Relaxed point defects in YTa2N4 (Cmcm)

Each is one defect in a periodic cell, named by the atoms that it adds and removes. Nearby atoms may have rearranged, and its site needn't be the most stable one. Unless it was free, the lattice is the bulk crystal's, which may come from another functional.

One interstitial S atom (N40STa20Y10), relaxed in r2SCAN with the lattice free:
71
Lattice="7.8621 -5.111 -0.0191 7.8621 5.111 0.0191 0 0.0388 10.4077" pbc="T T T"
N 3.132 -0.027 0.017
N 6.261 -0.016 0.022
N 7.864 5.095 0.041
Ta 10.994 -1.453 0.722
Ta 4.723 -1.361 0.713
Ta 7.824 -1.307 0.706
Ta 6.301 3.805 0.725
Ta 9.402 3.75 0.732
N 9.437 -2.772 1.147
N 6.27 -2.767 1.151
N 4.688 2.339 1.167
N 7.855 2.344 1.17
N 10.994 2.406 1.201
Y 7.854 -3.933 2.549
N 7.828 -0.605 2.546
N 10.994 -0.575 2.541
N 14.159 -0.605 2.546
N 1.538 -0.593 2.602
N 4.725 -0.593 2.602
Y 6.271 1.178 2.568
Y 9.403 1.165 2.63
Y 12.585 1.165 2.63
Y 3.132 1.103 2.658
N 6.317 -2.758 3.995
N 7.808 2.353 4.014
N 10.994 2.361 4.045
N 9.421 -2.768 4.062
N 4.704 2.343 4.081
Ta 10.994 -1.302 4.355
Ta 4.655 -1.356 4.474
Ta 7.856 -1.34 4.46
Ta 6.269 3.771 4.479
Ta 9.47 3.755 4.493
N 9.339 0.111 4.892
N 12.648 0.111 4.892
N 6.342 -0.087 5.158
N 3.132 -0.049 5.185
N 7.784 5.024 5.178
Ta 6.221 -3.796 5.814
Ta 7.905 1.315 5.833
Ta 9.166 -3.904 5.882
Ta 4.959 1.207 5.901
Ta 10.994 1.154 5.862
N 4.726 -2.422 6.302
N 7.837 -2.375 6.325
N 6.288 2.736 6.344
N 9.399 2.689 6.321
N 10.994 -0.938 6.439
S 10.994 -2.584 6.602
Y 3.132 -1.318 7.736
Y 6.286 -1.26 7.768
N 1.529 0.496 7.807
N 4.735 0.496 7.807
N 7.826 0.619 7.813
N 14.162 0.619 7.813
Y 7.839 3.852 7.788
N 10.994 0.947 7.914
Y 9.382 -0.997 8.061
Y 12.605 -0.997 8.061
N 7.856 -2.368 9.243
N 10.994 -2.403 9.28
N 4.746 -2.333 9.277
N 6.269 2.743 9.262
N 9.38 2.778 9.296
Ta 6.324 -3.762 9.686
Ta 9.401 -3.827 9.656
Ta 4.724 1.284 9.675
Ta 7.801 1.349 9.705
Ta 10.994 1.358 9.768
N 9.437 -0.004 10.377
N 12.551 -0.004 10.377
